Relaxed crystal structures

Na2HfTe3 (C2/m), relaxed in r2SCAN:
{"group": "C2/m", "cell": {"a": 7.469, "b": 12.966, "c": 7.822, "beta": 108.77}, "sites": [["Na", "2a", 0, 0, 0], ["Na", "2d", 0, 0.5, 0.5], ["Na", "4g", 0, 0.3446, 0], ["Hf", "4h", 0, 0.1694, 0.5], ["Te", "4i", 0.2134, 0, 0.7211], ["Te", "8j", 0.243, 0.1808, 0.2746]]}

SrHfN2 (R-3m), relaxed in HSEsol:
{"group": "R-3m", "cell": {"a": 3.314, "c": 17.562}, "sites": [["Sr", "3a", 0, 0, 0], ["Hf", "3b", 0, 0, 0.5], ["N", "6c", 0, 0, 0.233]]}

RbCuHfTe3 (P21/m), relaxed in r2SCAN:
{"group": "P2_1/m", "cell": {"a": 9.64, "b": 4.165, "c": 10.453, "beta": 113.43}, "sites": [["Rb", "2e", 0.2696, 0.25, 0.2411], ["Cu", "2e", 0.4159, 0.25, 0.9017], ["Hf", "2e", 0.8076, 0.25, 0.3316], ["Te", "2e", 0.3871, 0.25, 0.6422], ["Te", "2e", 0.7176, 0.25, 0.042], ["Te", "2e", 0.9685, 0.25, 0.6428]]}

K2HfTe3 (C2/m), relaxed in r2SCAN:
{"group": "C2/m", "cell": {"a": 7.753, "b": 13.454, "c": 8.535, "beta": 108.13}, "sites": [["K", "2a", 0, 0, 0], ["K", "2d", 0, 0.5, 0.5], ["K", "4g", 0, 0.3496, 0], ["Hf", "4h", 0, 0.1692, 0.5], ["Te", "4i", 0.1894, 0, 0.6993], ["Te", "8j", 0.2397, 0.8101, 0.2945]]}

KAgHfTe3 (P21/m), relaxed in r2SCAN:
{"group": "P2_1/m", "cell": {"a": 8.771, "b": 4.218, "c": 10.844, "beta": 110.25}, "sites": [["K", "2e", 0.2554, 0.25, 0.2925], ["Ag", "2e", 0.073, 0.25, 0.5977], ["Hf", "2e", 0.6927, 0.25, 0.1674], ["Te", "2e", 0.0914, 0.25, 0.8584], ["Te", "2e", 0.5553, 0.25, 0.8743], ["Te", "2e", 0.7279, 0.25, 0.437]]}
